Relaxed point defects in Al2GeBeN4 (I-4)

Each is one defect in a periodic cell, named by the atoms that it adds and removes. Nearby atoms may have rearranged, and its site needn't be the most stable one. Unless it was free, the lattice is the bulk crystal's, which may come from another functional.

Si in place of one Al atom (Al19Be10Ge10N40Si, charge -1), loosely relaxed in r2SCAN:
80
Lattice="4.2915 0 8.5518 -8.5829 4.2915 0 -4.2915 -8.5829 0" pbc="T T T"
Ge -6.4 -6.485 0.024
Al -8.548 -4.32 0.008
Al -4.287 -4.308 0.001
Ge -6.431 -2.14 0.003
Al -8.592 -0.04 -0.001
Al -4.335 0.049 0.003
Si -8.451 4.103 0.096
Ge -6.644 2.305 0.188
N -9.605 -5.299 1.148
N -5.39 -5.34 1.113
N -11.808 -3.278 1.057
N -7.457 -3.253 1.106
N -3.176 -3.276 1.103
N -9.711 -1.076 1.097
N -5.377 -1.058 1.107
N -1.156 -1.011 1.06
N -7.492 0.865 1.143
N -3.177 1.027 1.122
Al -8.496 2.191 2.041
Al -4.286 -6.447 2.141
Be -10.734 -4.349 2.124
Be -6.431 -4.298 2.141
Be -2.128 -4.299 2.129
Al -8.579 -2.157 2.136
Al -4.268 -2.151 2.134
Be -6.442 -0.052 2.132
Be -2.168 0.003 2.14
Al -4.268 2.149 2.146
N -7.452 -5.327 3.194
N -3.165 -5.345 3.169
N -9.694 -3.252 3.179
N -5.375 -3.258 3.176
N -1.084 -3.227 3.15
N -7.473 -1.06 3.186
N -3.17 -1.04 3.174
N -5.392 1.03 3.175
N -1.091 1.032 3.19
N -7.475 3.265 3.209
Al -6.422 -6.436 4.296
Al -2.137 -6.446 4.293
Ge -8.58 -4.293 4.278
Ge -4.265 -4.302 4.277
Al -6.423 -2.147 4.27
Al -2.118 -2.135 4.278
Ge -8.58 0.003 4.259
Ge -4.279 -0.005 4.279
Ge 0.018 -0.002 4.317
Al -6.444 2.14 4.271
N -3.236 -7.465 5.424
N -5.302 -5.399 5.384
N -1.02 -5.413 5.389
N -7.536 -3.164 5.362
N -3.23 -3.191 5.378
N 1.035 -3.188 5.379
N -5.321 -1.115 5.382
N -1.05 -1.088 5.409
N -3.258 1.112 5.377
N -5.347 3.181 5.359
Al -6.429 -4.285 6.376
Al -2.125 -4.306 6.418
Be -8.533 -2.168 6.415
Be -4.267 -2.154 6.409
Be -0.006 -2.133 6.415
Al -6.435 -0.002 6.407
Al 2.173 -0.016 6.442
Be -4.302 2.16 6.359
Be -4.307 -6.434 6.469
Al -2.148 0.05 6.463
N -3.331 3.242 7.297
N -5.322 -3.208 7.45
N -7.544 -1.118 7.432
N -3.257 -1.126 7.433
N 1.006 -1.092 7.44
N -3.203 -5.429 7.459
N -1.03 -3.189 7.455
N -5.339 1.109 7.454
N -1.113 1.191 7.523
N -0.942 -7.6 7.563
Ge -6.448 -2.163 8.535
Ge 2.101 -2.143 8.535

Si in place of one Al atom (Al39Be20Ge20N80Si, charge +1), loosely relaxed in r2SCAN:
160
Lattice="8.5829 4.2915 -8.5518 4.2915 -8.5829 -8.5518 -4.2915 8.5829 -8.5518" pbc="T T T"
N 7.475 5.329 -22.477
Al 6.441 2.148 -21.376
Al 6.434 6.442 -21.37
N 5.332 1.108 -20.277
N 9.624 1.101 -20.271
N 7.548 3.181 -20.27
N 5.329 5.399 -20.274
Al 6.441 -0.003 -19.242
Be 4.298 2.147 -19.246
Be 8.588 2.142 -19.238
Al 6.435 4.29 -19.237
Be 4.29 6.436 -19.241
Al 6.429 8.587 -19.24
N 9.643 -1.132 -18.204
N 3.252 1.104 -18.209
N 7.551 1.101 -18.206
N 5.328 3.177 -18.204
N 3.251 5.397 -18.206
N 7.543 5.4 -18.206
N 5.326 7.475 -18.207
Ge 10.731 -2.148 -17.081
Al 4.298 -0.001 -17.103
Al 8.591 -0.005 -17.104
Ge 2.144 2.143 -17.127
Ge 6.441 2.141 -17.104
Al 4.286 4.284 -17.104
Ge 6.432 6.433 -17.104
Al 4.29 8.577 -17.105
N 1.037 0.985 -16.065
N 3.255 11.89 -16.064
N 9.696 -3.256 -15.994
N 3.178 -1.034 -15.994
N 7.478 -1.04 -16.003
N 5.4 1.035 -16.001
N 9.697 1.037 -16.004
N 3.159 3.232 -16.004
N 7.474 3.252 -16.002
N 1.109 5.328 -16.001
N 5.393 5.324 -16.001
N 3.183 7.547 -16.001
N 5.396 9.623 -15.999
Be 10.729 -4.261 -14.953
Al 4.295 -2.151 -14.958
Al 8.579 -2.141 -14.958
Be 2.146 -0.031 -14.953
Be 6.439 -0.002 -14.968
Al -0.015 2.145 -14.958
Al 4.287 2.138 -14.969
Al 8.584 2.144 -14.971
Be 2.139 4.288 -14.966
Be 6.434 4.287 -14.971
Al 4.289 6.434 -14.966
Be 2.152 8.587 -14.966
Be 6.439 8.577 -14.962
Al 4.307 10.73 -14.958
N 9.708 -5.325 -13.942
N 3.183 -3.259 -13.926
N 7.476 -3.255 -13.932
N 1.109 -1.038 -13.925
N 5.399 -1.036 -13.931
N 9.692 -1.033 -13.926
N 3.166 1.034 -13.942
N 7.476 1.037 -13.934
N 1.103 3.242 -13.939
N 5.392 3.25 -13.937
N 3.182 5.323 -13.931
N 7.473 5.327 -13.938
N 5.399 7.542 -13.931
N 1.109 7.552 -13.93
N 3.188 9.633 -13.94
Ge 4.295 -4.298 -12.825
Ge 8.59 -4.288 -12.832
Al 2.149 -2.151 -12.818
Al 6.437 -2.146 -12.828
Ge 0 0 -12.813
Ge 4.285 -0.003 -12.832
Ge 8.58 0.006 -12.825
Al 2.143 2.144 -12.824
Al 6.432 2.142 -12.839
Ge -0.004 4.292 -12.829
Ge 4.292 4.288 -12.828
Al 2.146 6.437 -12.828
Al 6.439 6.434 -12.832
Ge 0 8.587 -12.828
Ge 4.296 8.583 -12.829
N 3.259 -5.417 -11.715
N 7.551 -5.4 -11.73
N 5.328 -3.184 -11.725
N 3.254 -1.107 -11.722
N 7.547 -1.107 -11.725
N 1.035 1.111 -11.718
N 5.324 1.11 -11.731
N 9.616 1.126 -11.715
N -1.041 3.191 -11.72
N 3.251 3.185 -11.725
N 7.546 3.183 -11.732
N 1.031 5.402 -11.726
N 5.341 5.395 -11.717
N -1.05 7.48 -11.717
N 3.26 7.474 -11.726
Be 4.324 -6.436 -10.706
Al 2.154 -4.296 -10.687
Al 6.442 -4.287 -10.698
Be 4.293 -2.144 -10.689
Al 2.148 0.002 -10.686
Al 6.432 -0.004 -10.698
Be -0.004 2.15 -10.686
Be 4.285 2.145 -10.695
Be 8.55 2.144 -10.706
Al 2.142 4.295 -10.69
Al 6.438 4.276 -10.699
Be -0.003 6.444 -10.691
Be 4.295 6.431 -10.691
Al -2.147 8.599 -10.698
N 5.326 -5.405 -9.662
N 3.257 -3.183 -9.656
N 1.04 -1.109 -9.654
N 5.332 -1.105 -9.654
N 3.255 1.114 -9.653
N 7.548 1.114 -9.663
N 1.032 3.191 -9.655
N 5.331 3.187 -9.657
N -1.06 5.424 -9.652
N 3.255 5.4 -9.656
N 1.036 7.474 -9.656
N 7.597 5.327 -9.591
N -3.306 7.547 -9.59
Al 4.293 -4.285 -8.554
Ge 2.151 -2.142 -8.552
Ge 6.437 -2.145 -8.552
Al 0 0 -8.552
Al 4.297 0.008 -8.552
Ge 6.44 2.149 -8.575
Ge 2.142 2.151 -8.552
Al -0.008 4.297 -8.552
Al 4.286 4.293 -8.551
Ge 2.146 6.437 -8.552
Ge -2.149 6.439 -8.529
N 3.191 -1.031 -7.45
N 1.109 1.041 -7.451
N 5.424 1.061 -7.452
N -1.114 3.255 -7.452
N 1.105 5.332 -7.451
N 3.187 -5.331 -7.447
N 3.183 3.257 -7.449
Be 2.145 -4.285 -6.41
Al 4.294 -2.142 -6.415
Be 2.15 0.005 -6.42
Al -0.002 2.148 -6.42
Al 4.295 2.154 -6.417
Be 2.144 4.293 -6.416
N 3.184 -3.251 -5.38
N 1.11 -1.035 -5.386
N 3.19 1.041 -5.385
N 1.107 3.254 -5.382
Al 2.144 -2.142 -4.28
Ge 0 0 -4.291
Al 2.151 2.15 -4.287
N 1.038 1.109 -3.18
Si 0 0 0

Si in place of one Al atom (Al19Be10Ge10N40Si, charge +1), loosely relaxed in HSE06:
80
Lattice="4.2915 0 8.5518 -8.5829 4.2915 0 -4.2915 -8.5829 0" pbc="T T T"
Ge -6.427 -6.439 0.022
Ge -6.435 -2.148 -0.001
Al -4.299 0.008 0
Ge -6.445 2.146 0.022
Si -8.581 4.291 -0.001
N -11.831 -3.31 1.035
N -1.04 -0.983 1.037
N -9.697 -5.33 1.102
N -5.388 -5.331 1.098
N -7.466 -3.258 1.099
N -3.155 -3.232 1.097
N -9.716 -1.061 1.097
N -5.404 -1.037 1.099
N -7.482 1.036 1.1
N -3.172 1.037 1.104
Al -4.301 -6.439 2.143
Be -10.726 -4.322 2.144
Be -6.43 -4.286 2.136
Be -2.143 -4.292 2.135
Al -8.583 -2.156 2.131
Al -4.283 -2.137 2.136
Be -6.434 -0.009 2.138
Be -2.141 0.027 2.148
Al -8.569 2.144 2.144
Al -4.288 2.144 2.142
N -7.473 -5.323 3.169
N -3.184 -5.336 3.165
N -9.706 -3.265 3.158
N -5.387 -3.259 3.168
N -1.106 -3.254 3.166
N -7.482 -1.037 3.166
N -3.166 -1.023 3.167
N -5.397 1.032 3.17
N -1.101 1.034 3.182
N -7.479 3.26 3.177
Al -6.438 -6.434 4.279
Al -2.143 -6.44 4.275
Ge -8.586 -4.293 4.261
Ge -4.29 -4.296 4.275
Al -6.43 -2.146 4.263
Al -2.143 -2.146 4.279
Ge -8.581 -0.005 4.272
Ge -4.286 0.005 4.274
Ge 0.003 0 4.291
Al -6.436 2.14 4.274
N -3.247 -7.475 5.392
N -5.33 -5.4 5.389
N -1.026 -5.413 5.383
N -7.552 -3.187 5.367
N -3.252 -3.196 5.376
N 1.031 -3.186 5.375
N -5.316 -1.111 5.371
N -1.035 -1.103 5.385
N -3.262 1.121 5.388
N -5.323 3.186 5.374
Be -4.288 -6.437 6.418
Al -6.436 -4.278 6.406
Al -2.134 -4.296 6.414
Be -8.548 -2.143 6.398
Be -4.281 -2.15 6.407
Be -0.003 -2.147 6.411
Al -6.432 -0.002 6.4
Al -2.153 0.002 6.418
Al 2.15 -0.013 6.411
Be -4.32 2.141 6.4
N -5.328 -3.191 7.449
N -1.034 -3.178 7.45
N -7.541 -1.115 7.443
N -5.33 1.115 7.445
N -0.98 -7.541 7.515
N -3.228 -5.425 7.452
N -3.255 -1.117 7.45
N 1.039 -1.101 7.45
N -1.059 1.133 7.454
N -3.307 3.251 7.515
Al -4.277 -4.301 8.549
Al 0.012 -4.28 8.549
Ge -6.437 -2.154 8.526
Ge 2.149 -2.138 8.529
Al -4.298 -0.013 8.549

Si in place of one Al atom (Al19Be10Ge10N40Si, atomic moments summing to 0.2 μB), loosely relaxed in HSE06:
80
Lattice="4.2915 0 8.5518 -8.5829 4.2915 0 -4.2915 -8.5829 0" pbc="T T T"
Ge -6.438 -6.444 0.037
Al -8.565 -4.313 0.007
Al -4.274 -4.299 0.007
Ge -6.441 -2.151 0.009
Al -8.583 -0.025 0.006
Al -4.294 -0.006 0.009
Ge -6.455 2.144 0.036
Si -8.572 4.271 0.014
N -11.829 -3.321 1.043
N -1.043 -0.996 1.044
N -9.695 -5.338 1.11
N -5.391 -5.339 1.106
N -7.464 -3.269 1.106
N -3.158 -3.251 1.106
N -9.709 -1.069 1.103
N -5.403 -1.046 1.107
N -7.482 1.022 1.11
N -3.174 1.022 1.114
Al -4.29 -6.441 2.141
Be -10.73 -4.333 2.148
Be -6.435 -4.298 2.139
Be -2.148 -4.307 2.136
Al -8.574 -2.159 2.134
Al -4.274 -2.141 2.138
Be -6.439 -0.018 2.141
Al -8.56 2.144 2.144
Al -4.279 2.141 2.145
Be -2.148 0.017 2.153
N -7.467 -5.327 3.172
N -3.179 -5.34 3.169
N -9.698 -3.27 3.168
N -5.381 -3.263 3.178
N -1.101 -3.256 3.171
N -7.478 -1.04 3.17
N -3.162 -1.028 3.17
N -5.39 1.029 3.182
N -1.095 1.033 3.191
N -7.473 3.258 3.181
Al -6.435 -6.429 4.292
Al -2.141 -6.44 4.283
Ge -8.57 -4.3 4.275
Ge -4.275 -4.303 4.287
Al -6.427 -2.143 4.273
Al -2.139 -2.144 4.288
Ge -8.569 -0.008 4.281
Ge -4.271 -0.002 4.287
Ge 0.017 -0.005 4.301
Al -6.435 2.142 4.285
N -3.242 -7.473 5.4
N -5.322 -5.4 5.398
N -1.021 -5.415 5.387
N -7.545 -3.182 5.374
N -3.246 -3.192 5.384
N 1.035 -3.185 5.382
N -5.312 -1.111 5.378
N -1.031 -1.105 5.391
N -3.256 1.122 5.397
N -5.32 3.184 5.381
Be -4.276 -6.438 6.423
Al -6.44 -4.286 6.409
Al -2.135 -4.304 6.417
Be -8.536 -2.141 6.398
Be -4.273 -2.15 6.411
Be 0.007 -2.149 6.414
Al -6.433 -0.008 6.404
Al -2.152 -0.005 6.422
Al 2.149 -0.021 6.416
Be -4.306 2.145 6.407
N -7.542 -1.122 7.44
N 1.036 -1.11 7.449
N -0.978 -7.554 7.53
N -3.228 -5.431 7.454
N -5.33 -3.196 7.46
N -1.032 -3.186 7.459
N -3.253 -1.124 7.451
N -5.33 1.11 7.458
N -1.057 1.129 7.466
N -3.307 3.239 7.512
Ge -6.45 -2.154 8.541
Ge 2.134 -2.142 8.542

Si in place of one Al atom (Al19Be10Ge10N40Si, charge -1), loosely relaxed in HSE06:
80
Lattice="4.2915 0 8.5518 -8.5829 4.2915 0 -4.2915 -8.5829 0" pbc="T T T"
Ge -6.394 -6.489 0.023
Al -8.546 -4.322 0.007
Al -4.286 -4.307 0.001
Ge -6.43 -2.138 0.001
Al -4.338 0.053 0.002
Si -8.444 4.085 0.104
Ge -6.658 2.314 0.195
N -11.807 -3.275 1.049
N -9.609 -5.302 1.146
N -5.393 -5.341 1.112
N -3.17 -3.27 1.099
N -7.452 -3.249 1.102
N -9.718 -1.078 1.095
N -5.38 -1.059 1.106
N -1.165 -1.01 1.064
N -7.486 0.864 1.142
N -3.173 1.03 1.12
Al -8.495 2.192 2.042
Al -4.286 -6.449 2.141
Be -10.738 -4.349 2.12
Be -6.43 -4.296 2.139
Be -2.129 -4.297 2.129
Al -8.58 -2.158 2.136
Al -4.267 -2.149 2.135
Be -6.443 -0.052 2.132
Be -2.168 0.006 2.141
Al -4.266 2.149 2.147
N -7.454 -5.32 3.195
N -3.167 -5.342 3.171
N -9.694 -3.258 3.178
N -5.373 -3.262 3.176
N -1.084 -3.231 3.15
N -7.476 -1.058 3.188
N -3.171 -1.035 3.179
N -5.391 1.027 3.175
N -1.091 1.03 3.195
N -7.475 3.268 3.212
Al -6.425 -6.434 4.297
Al -2.137 -6.45 4.293
Ge -8.579 -4.291 4.278
Ge -4.265 -4.3 4.276
Al -6.423 -2.148 4.269
Al -2.116 -2.137 4.278
Ge -8.579 0.004 4.257
Ge -4.281 -0.001 4.278
Ge 0.018 -0.002 4.318
Al -6.447 2.138 4.272
N -3.24 -7.47 5.424
N -5.295 -5.398 5.38
N -1.016 -5.411 5.385
N -7.541 -3.164 5.361
N -3.233 -3.195 5.376
N 1.028 -3.191 5.38
N -5.314 -1.114 5.378
N -1.048 -1.084 5.408
N -3.262 1.108 5.377
N -5.345 3.184 5.355
Al -6.427 -4.286 6.371
Al -2.125 -4.308 6.419
Be -8.537 -2.169 6.418
Be -4.267 -2.155 6.408
Be -0.007 -2.131 6.416
Al -6.433 -0.002 6.404
Al 2.175 -0.017 6.446
Be -4.304 2.162 6.356
Be -4.308 -6.436 6.471
Al -2.147 0.054 6.468
N -3.33 3.24 7.29
N -5.323 -3.207 7.45
N -7.541 -1.121 7.434
N -3.256 -1.131 7.435
N 1.007 -1.095 7.445
N -3.199 -5.437 7.462
N -1.031 -3.186 7.456
N -5.339 1.113 7.455
N -1.119 1.203 7.529
N -0.935 -7.6 7.569
Ge -6.446 -2.165 8.531
Ge 2.106 -2.139 8.532
Al -4.301 -0.04 8.551
